Relaxed structures from a DFT study of one H2O molecule in amorphous HfSiO4

They can include metastable forms, forms that only their symmetry keeps from distorting, and reference structures, such as a clean host or a free molecule. Many lattices were held, and may come from another functional. Learned potentials proposed many of the starting structures, and made any amorphous part.

A cell of the film with one added H2O (2 H, 18 Hf, 73 O and 18 Si atoms), relaxed in r2SCAN+rVV10:
111
Lattice="11.2157 -0.1662 -0.1465 -0.1664 11.2739 -0.4924 -0.1392 -0.4889 11.7162" pbc="T T T"
O 2.479 9.558 -0.439
O 7.043 9.036 -0.202
O 3.396 2.649 -0.131
Si 9.218 2.992 -0.091
O 7.625 3.092 -0.078
O -0.031 6.473 -0.11
Si 8.111 10.33 -0.14
O 5.179 0.782 -0.039
O 8.52 6.848 0.036
Si 1.886 2.001 0.087
O 0.957 3.303 0.167
Hf 6.17 7.24 0.304
O 9.639 10.182 0.341
O 5.954 5.066 0.433
Hf 0.095 4.842 0.988
O 4.664 8.105 1.059
O 0.959 8.426 1.057
O 7.577 0.164 1.254
O 1.806 1.294 1.538
O 9.803 3 1.456
Hf 2.958 9.098 1.495
H 3.755 2.672 1.577
Si 8.761 6.865 1.639
Hf 10.843 9.517 1.719
O 3.821 10.978 1.704
Hf 5.855 0.829 1.934
O 6.36 2.718 2.081
O 1.567 5.586 2.061
O 7.218 6.567 2.134
O 9.751 5.641 2.159
O 9.434 8.159 2.283
O 3.909 2.197 2.44
O 1.503 10.52 2.42
Hf 6.413 4.573 2.499
Si 2.705 0.63 2.726
O 2.732 7.879 3.052
H 4.073 2.858 3.15
Si 1.847 6.583 3.302
Hf 9.769 2.545 3.505
O 4.75 4.603 3.51
O 10.425 10.053 3.608
Si 10.318 5.735 3.782
O 0.334 7.019 3.842
O 5.974 0.378 3.875
O -0.03 1.514 3.887
O 7.811 4.194 3.894
O 10.792 4.235 3.957
O 8.393 1.308 4.143
O 2.686 1.01 4.289
O 2.529 5.712 4.484
O 9.329 6.553 4.713
Si 4.043 5.301 4.801
Si 7.009 1.003 4.926
Hf 10.084 8.464 4.851
Hf 1 0.157 4.97
O 4.96 6.604 5.13
O 8.258 9.09 5.13
O 1.018 9.433 5.226
Si 7.498 3.759 5.447
O 6.521 2.47 5.491
O 5.625 9.12 5.731
O 9.015 3.361 5.941
O 3.961 4.238 6.004
Si 7.113 9.752 6.023
O 7.19 0.062 6.243
Si 4.932 7.767 6.243
O 6.891 4.892 6.392
O 1.023 1.003 6.707
O 0.72 6.697 6.683
O 3.429 7.867 6.847
Hf 1.448 8.573 6.921
O 10.437 8.63 6.877
O 0.019 4.14 7.308
Si 9.676 3.586 7.422
Si 3.601 4.178 7.574
O 5.778 7.312 7.592
O 7.486 9.423 7.599
Si 0.771 5.512 7.751
O 1.91 10.367 7.827
O 3.148 2.742 8.021
O 2.413 5.291 7.962
O 9.34 2.225 8.241
O 8.973 4.865 8.18
Hf 6.837 5.591 8.223
Hf 1.948 1.195 8.402
O 4.772 4.996 8.379
Hf 9.453 9.139 8.535
O 10.269 -0.298 8.838
Hf 3.745 6.866 9.012
O 8.059 7.171 8.986
O 1.969 8.127 8.956
Si 10.227 1.265 9.229
O 0.194 5.919 9.208
O 0.463 2.116 9.282
Hf 6.499 8.587 9.316
O 4.52 8.952 9.295
O 3.869 0.596 9.426
Hf 2.825 10.045 9.604
O 7.177 4.558 9.902
O 10.408 7.951 9.86
O 7.976 9.959 9.935
Hf 9.516 5.836 10.021
O 5.633 6.761 10.037
O 5.364 2.658 10.226
O 2.807 6.355 10.614
O 1.659 0.333 10.685
O 9.588 1.272 10.738
Si 4.444 1.42 10.7
Hf 1.07 7.383 10.741
Si 6.429 3.611 10.95
O 9.639 3.908 11.017

A cell of the film with one added H2O (2 H, 18 Hf, 73 O and 18 Si atoms), relaxed in r2SCAN+rVV10:
111
Lattice="11.2157 -0.1662 -0.1465 -0.1664 11.2739 -0.4924 -0.1392 -0.4889 11.7162" pbc="T T T"
O 2.568 9.381 -0.422
Si 9.228 2.948 -0.171
O 7 8.926 -0.194
O -0.079 6.44 -0.083
Si 8.074 10.203 -0.113
O 5.293 0.967 -0.011
O 8.471 6.768 0.041
O 0.971 3.241 0.245
Si 2.027 2.046 0.279
Hf 6.136 7.113 0.294
O 9.623 10.054 0.282
O 5.968 4.913 0.379
Hf 0.064 4.793 1.004
H 4.154 2.974 1.068
O 4.645 7.976 1.102
O 0.98 8.364 1.071
O 7.567 -0.039 1.379
O 9.775 3.019 1.377
Hf 3.002 9.059 1.502
Si 8.708 6.771 1.647
Hf 10.795 9.397 1.674
O 3.855 10.993 1.748
O 2.32 1.777 1.871
O 4.688 2.893 1.937
Hf 5.993 0.936 1.963
O 1.549 5.58 2.034
O 7.179 6.391 2.118
O 9.74 5.598 2.17
O 1.391 10.607 2.218
O 7.163 2.53 2.271
O 9.337 8.098 2.274
Hf 6.46 4.367 2.441
H 4.076 3.144 2.656
Si 2.703 0.526 2.803
O 2.644 7.914 3.084
Si 1.82 6.559 3.293
Hf 9.529 2.526 3.399
O 10.354 10.01 3.524
O 11.037 1.36 3.584
O 4.934 4.726 3.575
Si 10.27 5.679 3.812
O 5.926 0.557 3.919
O 0.312 6.933 3.873
O 10.653 4.146 3.967
O 7.84 4.259 3.958
O 2.662 0.869 4.361
O 8.427 1.25 4.408
O 2.575 5.677 4.416
O 9.294 6.563 4.712
Si 4.104 5.369 4.788
Hf 0.81 0.217 4.872
Hf 9.96 8.484 4.852
Si 6.954 1.09 5.04
O 4.901 6.729 5.154
O 8.176 9.209 5.162
O 0.86 9.502 5.26
Si 7.497 3.854 5.501
O 6.492 2.582 5.555
O 5.537 9.208 5.782
O 4.016 4.304 5.985
O 8.962 3.392 6.057
Si 7.022 9.83 6.088
Si 4.843 7.857 6.279
O 7.019 0.14 6.364
O 6.888 5.03 6.39
O 0.86 1.085 6.601
O 0.701 6.692 6.706
O 3.336 7.952 6.871
Hf 1.329 8.596 6.933
O 10.326 8.559 6.887
O 0.053 4.115 7.337
Si 9.705 3.582 7.477
Si 3.636 4.212 7.537
O 5.675 7.368 7.63
O 7.405 9.439 7.641
Si 0.779 5.502 7.766
O 3.22 2.743 7.915
O 2.425 5.293 7.934
O 1.773 10.407 7.876
Hf 2.004 1.194 8.149
O 8.995 4.871 8.212
Hf 6.804 5.651 8.228
O 9.517 2.212 8.319
O 4.772 5.022 8.384
Hf 9.37 9.061 8.565
O 10.222 -0.394 8.846
Hf 3.697 6.89 8.997
O 8.008 7.2 8.987
O 1.877 8.139 8.973
O 0.214 5.872 9.236
Si 10.328 1.152 9.264
O 4.436 8.999 9.343
O 0.654 1.816 9.374
Hf 6.401 8.605 9.352
O 3.762 0.556 9.456
Hf 2.689 10.047 9.673
O 7.182 4.579 9.873
O 10.37 7.878 9.868
O 5.378 2.636 10.04
Hf 9.496 5.816 10.029
O 5.569 6.754 10.039
O 7.896 9.938 9.979
Si 4.457 1.439 10.622
O 2.779 6.268 10.566
O 9.682 1.201 10.76
Si 6.443 3.543 10.833
Hf 1.066 7.299 10.76
O 9.657 3.861 10.95
O 1.751 0.138 11.249
O 3.289 2.269 11.451
O 7.487 2.484 11.459

A cell of the film with one added H2O (2 H, 18 Hf, 73 O and 18 Si atoms), relaxed in r2SCAN+rVV10:
111
Lattice="11.5174 -0.1137 0.3405 -0.1137 11.4599 0.1998 0.3405 0.1998 11.2879" pbc="T T T"
O 0.656 8.476 0.949
O 4.477 0.03 1.032
O 8.22 11.246 1.23
Hf 1.157 1.51 1.312
O 8.523 2.233 1.312
O 0.943 3.487 1.328
O 11.079 0.281 1.418
Si 8.464 3.904 1.494
Si 10.695 7.767 1.52
O 9.581 8.951 1.472
O 9.98 4.266 1.911
O 7.446 6.987 1.937
O 3.335 9.258 2.079
O 2.487 6.279 2.163
Hf 7.639 9.19 2.182
Si 4.387 10.404 2.437
Hf 1.851 8.144 2.48
O 5.832 9.76 2.598
Hf 9.584 0.553 2.685
Si 11.271 3.681 2.705
O 7.47 4.162 2.754
O 2.094 1.011 2.912
O 10.713 7.015 2.954
O 4.964 6.281 3.244
O 10.966 2.186 3.351
Si 3.401 5.923 3.437
Hf 6.879 6.219 3.713
O 0.959 9.375 3.745
O 8.147 10.702 3.711
O 11.467 4.733 3.913
O 4.057 11.129 3.863
O 7.758 8.168 4.053
Si 2.967 0.631 4.198
O 8.687 1.675 4.197
O 3 4.588 4.213
Si 10.442 5.984 4.207
O 8.877 5.543 4.347
O 2.859 7.24 4.396
O 10.808 11.305 4.631
Hf 7.882 3.558 4.795
O 6.275 4.703 4.908
Si 0.449 10.36 4.868
Hf 7.291 0.233 5.04
O 3.617 1.881 4.952
O 6.537 2.099 5.353
O 1.763 11.283 5.425
O 10.955 6.682 5.537
Hf 10.572 1.556 5.621
Si 7.563 8.333 5.661
O 0.858 2.336 5.784
O 9.761 3.468 5.834
O 3.943 9.107 5.831
Hf 2.498 3.61 5.867
O 6.694 6.994 5.886
Si 3.18 7.676 5.929
O 6.55 9.61 5.978
O 8.706 0.209 6.326
O 5.229 11.496 6.365
O 11.354 9.395 6.451
O 4.477 3.945 6.594
O 8.836 8.606 6.557
Hf 4.969 1.996 6.733
O 1.78 7.715 6.743
Si 5.053 9.92 6.668
Hf 5.834 5.382 6.84
O 4.065 6.634 6.826
O 7.751 4.336 6.877
O 1.801 4.954 7.049
O 11.069 0.311 7.176
Si 9.308 4.136 7.298
Hf 11.296 7.42 7.308
O 3.038 2.017 7.385
Hf 1.467 0.844 7.491
Hf 9.649 10.211 7.58
O 9.929 5.504 7.915
O 6.235 2.336 8.224
O 9.718 2.858 8.226
O 4.81 9.681 8.23
Hf 2.428 6.297 8.419
O 2.305 10.68 8.359
O 10.467 8.63 8.717
O 6.019 5.504 8.804
O 0.448 6.577 8.787
O 0.557 1.95 8.851
O 2.909 8.117 9.144
Si 3.357 9.641 9.069
O 8.729 10.432 9.296
Si 10.662 2.513 9.536
O 3.509 5.207 9.638
O 4.807 1.041 9.823
Si 5.944 2.185 9.796
O 8.661 7.122 9.874
Hf 10.277 5.792 10.013
Si 5.057 5.086 10.062
O 10.79 3.915 10.326
O 9.816 1.423 10.387
O 5.426 3.55 10.487
Hf 9.414 9.044 10.462
H 0.545 9.88 10.633
O 3.655 10.19 10.567
O 7.199 1.644 10.662
O 11.274 10.301 10.745
Si 3.972 0.228 10.93
O 2.57 0.98 11.159
O 5.504 6.093 11.254
Hf 7.314 6.818 11.339
Si 8.567 1.305 11.381
O 7.602 8.887 11.447
O 8.447 5.008 11.475
O 10.641 7.101 11.509
H 11.222 10.963 11.497

A cell of the film with one added H2O (2 H, 18 Hf, 73 O and 18 Si atoms), relaxed in r2SCAN+rVV10:
111
Lattice="11.5174 -0.1137 0.3405 -0.1137 11.4599 0.1998 0.3405 0.1998 11.2879" pbc="T T T"
O 2.4 0.022 0.464
O 8.482 2.438 1
O 0.764 8.424 1.015
Hf 1.335 1.548 1.167
O 9.661 9.032 1.245
O 4.852 11.199 1.225
Si 8.437 4.023 1.315
O 8.26 11.334 1.28
O 11.095 0.656 1.396
Si 10.766 7.797 1.428
O 0.776 3.417 1.622
O 9.914 4.376 1.859
O 7.364 7.068 1.957
O 2.538 6.343 2.159
O 3.85 9.044 2.261
Hf 7.792 9.22 2.254
O 7.373 4.259 2.538
Hf 2.073 8.268 2.48
Si 4.652 10.393 2.613
Hf 9.687 0.557 2.729
Si 11.049 3.713 2.832
O 10.512 7.114 2.88
O 1.908 1.288 3.023
O 6.16 10.188 3.214
O 7.958 1.443 3.423
O 4.938 6.171 3.438
Si 3.343 5.907 3.486
O 10.286 2.456 3.661
Hf 6.897 6.154 3.741
O 1.086 9.558 3.672
O 8.642 10.43 3.723
O 3.858 11.224 3.729
O 11.383 4.837 3.941
O 7.778 8.091 4.1
Si 2.879 0.759 4.164
Si 10.364 6.091 4.157
O 2.886 4.598 4.274
O 8.85 5.506 4.261
Hf 7.891 3.31 4.367
O 2.757 7.244 4.385
O 11.054 0.096 4.479
Hf 7.234 0.061 4.712
Si 0.489 10.487 4.824
O 3.658 1.939 4.914
O 6.511 4.55 4.978
O 6.703 1.974 5.381
O 10.866 6.805 5.492
O 1.793 11.365 5.482
Si 7.641 8.22 5.721
O 4.004 9.016 5.732
O 9.342 3.418 5.847
Hf 10.56 1.671 5.873
O 0.86 2.388 5.896
Hf 2.558 3.586 5.946
O 6.756 6.887 5.929
Si 3.151 7.642 5.915
O 8.768 0.221 6.012
O 6.656 9.509 6.048
O 5.227 11.392 6.064
O 11.321 9.488 6.345
Si 5.105 9.858 6.549
Hf 5.057 1.887 6.589
O 4.564 3.856 6.629
O 8.921 8.473 6.638
O 1.744 7.745 6.728
O 3.983 6.553 6.778
Hf 5.9 5.306 6.91
O 1.845 4.843 7.203
Hf 11.237 7.567 7.248
O 11.055 0.3 7.305
O 3.108 1.901 7.364
Si 9.112 4.072 7.371
Hf 1.523 0.779 7.537
O 7.537 4.262 7.535
Hf 9.556 10.285 7.508
O 9.835 5.443 7.891
O 9.927 2.75 8.016
O 4.833 9.733 8.107
O 6.084 1.865 8.251
Hf 2.388 6.312 8.426
O 2.347 10.67 8.522
O 0.383 6.628 8.679
O 10.546 8.842 8.739
O 5.728 5.85 8.815
O 0.614 1.882 8.925
O 3.009 8.095 9.106
Si 3.476 9.614 9.065
O 8.61 10.432 9.213
Si 10.689 2.45 9.483
Si 5.872 2.095 9.816
O 3.368 5.201 9.819
O 8.591 7.252 9.833
Hf 10.212 5.808 9.93
Si 4.981 5.168 10.077
O 4.549 1.214 10.184
O 9.727 1.382 10.234
O 5.5 3.619 10.229
O 10.708 3.906 10.2
H 3.287 2.35 10.353
Hf 9.317 9.056 10.406
O 4.067 10.036 10.513
H 2.672 3.805 10.621
O 7.114 1.526 10.662
O 2.624 2.852 10.88
Si 8.55 1.33 11.341
O 8.466 5.204 11.341
Hf 7.236 6.924 11.35
Si 4.069 11.41 11.339
O 5.493 6.034 11.355
O 10.693 7.141 11.403
O 7.555 8.993 11.514

A cell of the film with one added H2O (2 H, 18 Hf, 73 O and 18 Si atoms), relaxed in r2SCAN+rVV10:
111
Lattice="11.5174 -0.1137 0.3405 -0.1137 11.4599 0.1998 0.3405 0.1998 11.2879" pbc="T T T"
O 2.319 0.049 0.479
O 8.343 2.411 1.076
O 0.656 8.388 1.059
Hf 1.262 1.585 1.175
O 4.765 11.194 1.221
O 9.583 9.029 1.275
O 8.164 11.33 1.339
O 11.029 0.683 1.363
Si 8.356 3.995 1.417
Si 10.656 7.769 1.476
O 0.8 3.503 1.57
O 9.856 4.292 1.926
O 7.307 7.089 1.967
O 2.432 6.319 2.159
O 3.786 9.043 2.265
Hf 7.713 9.256 2.273
Hf 2.015 8.247 2.473
Si 4.573 10.4 2.619
Hf 9.651 0.578 2.737
O 7.325 4.266 2.652
Si 11.075 3.699 2.84
O 10.355 7.085 2.921
O 1.827 1.298 3.036
O 6.08 10.226 3.229
O 4.849 6.26 3.328
Si 3.279 5.904 3.465
O 8.101 1.583 3.649
O 10.545 2.342 3.642
Hf 6.788 6.193 3.72
O 1.028 9.479 3.701
O 8.536 10.484 3.742
O 3.771 11.223 3.733
O 11.311 4.844 3.956
O 7.707 8.121 4.107
Si 2.787 0.744 4.176
Si 10.256 6.06 4.205
O 2.87 4.586 4.262
O 10.978 -0.019 4.448
O 8.726 5.508 4.385
O 2.694 7.223 4.393
Hf 7.73 3.437 4.633
Hf 7.184 0.109 4.744
Si 0.429 10.416 4.837
O 6.18 4.616 4.87
O 3.555 1.907 4.962
O 6.528 1.984 5.399
O 10.776 6.759 5.544
O 1.712 11.322 5.477
Si 7.559 8.231 5.728
Hf 10.549 1.6 5.762
O 9.504 3.389 5.795
O 3.936 9.001 5.751
O 0.812 2.336 5.921
Hf 2.476 3.574 5.926
O 6.649 6.91 5.912
Si 3.079 7.631 5.92
O 8.681 0.208 6.065
O 6.584 9.523 6.07
O 5.143 11.389 6.113
O 11.255 9.442 6.366
O 4.439 3.828 6.647
Si 5.032 9.85 6.575
Hf 4.929 1.853 6.67
O 1.677 7.719 6.741
O 8.837 8.464 6.655
Hf 5.755 5.305 6.824
O 3.922 6.543 6.79
O 7.521 4.164 6.981
O 1.746 4.855 7.157
O 10.992 0.263 7.27
Si 9.098 4.018 7.299
Hf 11.163 7.561 7.274
O 3.009 1.896 7.428
Hf 9.479 10.273 7.532
Hf 1.418 0.769 7.557
O 9.66 5.386 7.966
O 9.749 2.716 8.086
O 4.746 9.708 8.134
O 6.034 1.984 8.29
Hf 2.287 6.286 8.422
O 2.252 10.644 8.522
O 0.278 6.587 8.691
O 5.834 5.604 8.777
O 10.474 8.828 8.765
O 0.482 1.851 8.93
O 2.916 8.064 9.108
Si 3.375 9.587 9.076
O 8.553 10.427 9.245
Si 10.565 2.427 9.515
O 3.365 5.174 9.726
Si 5.788 2.078 9.865
O 8.52 7.234 9.861
Hf 10.119 5.768 9.976
O 4.474 1.152 10.136
Si 4.963 5.108 10.053
O 10.634 3.877 10.243
O 9.63 1.366 10.302
H 3.165 2.306 10.271
O 5.408 3.566 10.387
Hf 9.255 9.045 10.434
O 3.933 10 10.541
H 2.604 3.769 10.573
O 7.019 1.468 10.694
O 2.525 2.817 10.812
O 5.421 6.081 11.271
Si 3.973 11.391 11.342
Si 8.446 1.317 11.393
O 8.395 5.183 11.432
Hf 7.181 6.922 11.371
O 10.596 7.117 11.444
O 7.488 8.997 11.523

A cell of the film with one added H2O (2 H, 18 Hf, 73 O and 18 Si atoms), relaxed in r2SCAN+rVV10:
111
Lattice="11.5174 -0.1137 0.3405 -0.1137 11.4599 0.1998 0.3405 0.1998 11.2879" pbc="T T T"
O 2.358 0.071 0.49
O 8.46 2.383 1.114
O 0.667 8.391 1.058
Hf 1.301 1.608 1.159
O 4.785 11.183 1.225
O 9.596 9.029 1.275
O 8.186 11.328 1.315
O 11.071 0.713 1.367
Si 8.427 3.981 1.438
Si 10.67 7.768 1.478
O 0.897 3.518 1.671
O 9.931 4.304 1.922
O 7.348 7.075 1.983
O 2.445 6.331 2.162
O 3.806 9.041 2.281
Hf 7.732 9.254 2.283
Hf 2.03 8.256 2.471
Si 4.594 10.398 2.626
Hf 9.653 0.606 2.713
O 7.382 4.245 2.663
Si 11.127 3.709 2.874
O 10.37 7.085 2.923
O 1.857 1.272 3.028
O 6.102 10.226 3.235
O 4.873 6.259 3.312
Si 3.302 5.916 3.463
O 10.556 2.352 3.645
O 8.116 1.583 3.677
Hf 6.808 6.194 3.732
O 1.037 9.474 3.709
O 8.556 10.5 3.727
O 3.806 11.211 3.76
O 11.325 4.855 3.997
O 7.716 8.128 4.123
Si 2.813 0.74 4.175
Si 10.266 6.072 4.216
O 2.884 4.602 4.262
O 10.987 -0.015 4.447
O 8.738 5.518 4.398
O 2.732 7.238 4.394
Hf 7.737 3.436 4.651
Hf 7.19 0.107 4.754
Si 0.433 10.418 4.834
O 6.183 4.616 4.866
O 3.573 1.904 4.967
O 6.532 1.98 5.415
O 1.723 11.321 5.485
O 10.775 6.786 5.55
Si 7.565 8.23 5.744
Hf 10.552 1.597 5.755
O 9.525 3.395 5.788
O 3.94 9.011 5.797
O 0.821 2.322 5.892
Hf 2.483 3.567 5.906
O 6.658 6.906 5.928
Si 3.093 7.631 5.931
O 8.685 0.198 6.075
O 6.589 9.521 6.083
O 5.158 11.393 6.166
O 11.268 9.457 6.381
O 4.435 3.827 6.628
Si 5.046 9.851 6.616
Hf 4.945 1.863 6.707
O 1.68 7.701 6.735
O 8.843 8.469 6.672
Hf 5.757 5.293 6.832
O 3.93 6.534 6.796
O 7.544 4.176 6.953
O 1.758 4.815 7.18
O 10.991 0.276 7.29
Si 9.115 4.025 7.288
Hf 11.173 7.57 7.282
O 3.005 1.881 7.417
Hf 1.451 0.715 7.489
Hf 9.483 10.276 7.548
O 9.674 5.385 7.97
O 9.759 2.714 8.071
O 4.779 9.695 8.178
O 6.044 2.116 8.315
Hf 2.293 6.269 8.423
O 2.275 10.618 8.501
O 0.287 6.584 8.693
O 5.813 5.509 8.791
O 10.481 8.829 8.778
O 0.526 1.877 8.886
O 2.926 8.045 9.096
Si 3.389 9.566 9.095
O 8.555 10.422 9.26
Si 10.581 2.426 9.487
H 1.697 2.533 9.812
O 3.342 5.176 9.76
Si 5.771 2.098 9.896
O 8.527 7.214 9.869
Hf 10.135 5.761 9.981
O 4.57 1.041 10.077
Si 4.938 5.079 10.09
O 10.67 3.867 10.225
O 9.669 1.357 10.286
Hf 9.256 9.033 10.444
O 5.321 3.542 10.493
H 2.554 3.734 10.458
O 2.219 2.819 10.611
O 3.887 9.957 10.583
O 7.066 1.572 10.705
O 5.434 6.086 11.268
Si 3.996 11.381 11.334
Si 8.484 1.33 11.383
O 8.433 5.152 11.446
Hf 7.205 6.895 11.393
O 10.605 7.117 11.445
O 7.496 8.973 11.536

A cell of the film with one added H2O (2 H, 18 Hf, 73 O and 18 Si atoms), relaxed in r2SCAN+rVV10:
111
Lattice="11.6699 0.1349 -0.0654 0.1347 11.7919 0.1123 -0.0658 0.1134 11.0228" pbc="T T T"
H 3.359 10.803 0.127
Si 9.715 0.13 0.229
O 2.878 2.967 0.329
O 7.492 3.018 0.254
O 3.23 7.282 0.367
O 2.93 9.964 0.366
Hf 6.47 11.047 0.488
Hf 5.646 2.356 0.637
O 10.365 10.445 0.727
O 1.672 5.182 0.754
Hf 9.296 8.802 1.048
Hf 10.229 3.197 1.158
O 10.024 5.199 1.305
O 9.802 1.253 1.362
Si 1.892 3.727 1.449
Si 6.677 6.221 1.439
O 0.48 2.963 1.476
O 5.303 9.722 1.511
O 7.768 7.439 1.681
Hf 3.783 8.439 1.847
O 7.836 10.022 1.816
O 4.974 3.706 1.884
O 6.183 0.896 2.01
O 5.42 7.062 2.039
O 10.504 7.739 2.151
O 7.166 5.021 2.426
Si 10.456 6.177 2.501
O 2.133 8.804 2.846
O 2.629 3.799 2.881
Hf 6.613 8.742 2.913
O 9.226 3.28 3.002
O 0.199 5.571 3.204
Si 4.223 3.855 3.325
Si 8.298 4.588 3.455
O 9.296 5.881 3.703
O 4.768 8.382 3.907
O 3.36 10.868 3.93
Hf 5.704 0.877 3.964
Si 2.087 9.873 4.041
O 4.673 2.525 4.135
O 4.583 5.17 4.191
O 6.279 10.562 4.159
O 0.553 10.339 4.255
O 8.033 8.712 4.362
O 7.527 0.937 4.708
Si 0.541 5.997 4.735
O 7.765 3.822 4.789
O 1.87 6.901 4.815
Hf 9.238 2.156 4.905
O 10.014 11.851 4.869
O 11.141 2.625 4.994
Hf 8.235 10.65 5.135
O 11.021 7.049 5.227
O 7.311 6.315 5.35
Hf 4.656 9.93 5.36
Si 11.114 10.695 5.356
Hf 5.295 6.478 5.518
O 2.637 9.194 5.532
O 0.927 4.673 5.551
O 9.974 9.531 5.628
O 4.764 0.221 5.712
Hf 9.141 7.4 5.682
Si 0.479 3.235 6.078
Si 2.38 7.659 6.134
O 5.836 8.451 6.169
O 1.794 2.281 6.315
O 3.716 6.987 6.642
O 8.995 2.959 6.729
Hf 7.782 4.686 6.704
O 0.262 10.782 6.776
O 9.274 5.824 6.898
O 7.535 10.642 6.937
O 5.773 5.243 7.132
O 1.351 7.824 7.327
Si 4.695 0.156 7.357
O 9.672 0.569 7.52
O 11.484 3.558 7.478
O 4.729 10.292 7.54
O 8.248 8.197 7.672
Si 2.031 1.734 7.816
O 3.27 0.706 7.884
O 6.003 0.791 8.01
Hf 6.312 8.997 8.058
O 10.736 7.897 8.337
O 0.664 1.065 8.418
Hf 10.267 2.306 8.361
Hf 11.389 11.202 8.573
Hf 7.959 11.837 8.624
O 2.461 3.011 8.737
Si 0.629 8.008 8.735
Si 9.357 8.579 8.812
O 9.56 10.206 8.845
O 8.152 2.055 8.932
O 7.47 4.55 8.893
O 5.558 7.455 8.961
Hf 5.59 5.529 9.194
O 0.806 9.504 9.354
O 6.721 10.3 9.62
Si 8.09 3.381 9.843
O 4.937 3.47 9.841
O 3.324 5.306 9.79
O 1.144 6.875 9.758
Si 3.323 3.625 9.909
O 10.524 0.757 9.957
O 9.732 3.523 10.111
O 8.954 8.128 10.296
Si 2.285 6.28 10.702
H 2.168 9.862 10.73
O 5.016 0.748 10.781
O 8.225 11.93 10.801
O 6.353 5.78 11.002

A cell of the film with one added H2O (2 H, 18 Hf, 73 O and 18 Si atoms), relaxed in r2SCAN+rVV10:
111
Lattice="11.6699 0.1349 -0.0654 0.1347 11.7919 0.1123 -0.0658 0.1134 11.0228" pbc="T T T"
O 6.395 5.668 0.042
O 3.262 7.375 0.193
O 5.389 0.788 0.318
O 7.826 3.195 0.303
Hf 6.457 10.877 0.293
Si 9.84 11.879 0.252
O 2.817 3.002 0.424
O 10.318 10.415 0.724
O 1.757 5.296 0.809
Hf 5.986 2.627 0.932
Hf 9.245 8.785 1.011
Hf 10.18 3.205 1.128
O 9.81 1.245 1.229
O 9.906 5.21 1.27
O 5.142 9.635 1.267
O 0.428 3.095 1.503
Si 1.868 3.816 1.508
Si 6.693 6.192 1.509
H 4.372 0.514 1.736
O 7.731 7.452 1.719
O 7.71 10.035 1.697
O 4.881 3.896 1.949
Hf 3.822 8.266 1.853
O 10.459 7.73 2.102
O 5.434 6.998 2.161
O 7.196 4.939 2.428
O 6.731 1.747 2.499
Si 10.389 6.171 2.457
O 4.169 0.701 2.681
O 2.153 8.889 2.682
Hf 6.563 8.819 2.918
O 2.568 3.875 2.971
H 3.451 0.073 3.097
O 9.325 3.257 3.061
O 0.14 5.55 3.126
Si 4.159 4.021 3.407
Si 8.333 4.523 3.473
O 9.252 5.881 3.694
O 4.683 8.652 3.742
Si 1.946 9.733 4.033
Hf 5.734 1.21 4.089
O 6.263 10.689 4.12
O 3.014 10.943 4.117
O 4.457 5.409 4.194
O 0.372 10.012 4.191
O 7.964 8.722 4.324
O 4.724 2.857 4.385
Si 0.485 5.97 4.656
O 1.854 6.82 4.73
O 9.971 11.764 4.738
O 7.79 3.793 4.817
Hf 9.256 2.091 4.96
O 7.53 0.939 5.051
O 11.188 2.442 5.146
O 10.998 7.086 5.114
Hf 8.157 10.683 5.145
Hf 4.573 10.042 5.279
Si 11.022 10.6 5.298
O 7.277 6.301 5.438
O 0.802 4.638 5.476
O 2.62 9.054 5.464
Hf 9.121 7.386 5.634
O 4.699 0.303 5.711
Hf 5.26 6.366 5.711
O 9.864 9.499 5.699
Si 0.514 3.208 6.115
Si 2.322 7.545 6.096
O 5.65 8.418 6.062
O 1.901 2.37 6.379
O 0.247 10.8 6.64
Hf 7.841 4.676 6.728
O 3.598 6.852 6.718
O 9.06 2.995 6.758
O 9.342 5.817 6.833
O 7.45 10.574 6.94
O 5.764 5.063 7.186
O 1.191 7.728 7.194
Si 4.671 0.153 7.349
O 9.632 0.557 7.405
O 11.565 3.584 7.528
O 4.694 10.289 7.454
O 8.195 8.145 7.624
O 3.256 0.655 7.93
Si 2.068 1.741 7.861
Hf 6.261 8.952 7.929
O 5.971 0.761 8.055
O 0.66 1.043 8.347
Hf 10.341 2.275 8.311
O 10.652 7.758 8.374
Hf 11.392 11.145 8.456
Hf 7.982 11.84 8.543
Si 0.562 7.908 8.653
O 9.546 10.163 8.743
O 5.596 7.36 8.846
Si 9.303 8.54 8.764
O 2.55 2.928 8.862
O 7.556 4.594 8.914
O 8.182 2.056 8.951
Hf 5.62 5.458 9.242
O 0.711 9.424 9.191
O 6.639 10.243 9.49
O 1.179 6.798 9.649
Si 8.245 3.421 9.803
O 3.384 5.253 9.823
O 10.508 0.658 9.851
O 5.017 3.442 10.012
O 9.894 3.517 9.999
Si 3.395 3.567 10.043
O 8.846 8.16 10.261
Si 2.326 6.287 10.638
O 8.216 11.828 10.695
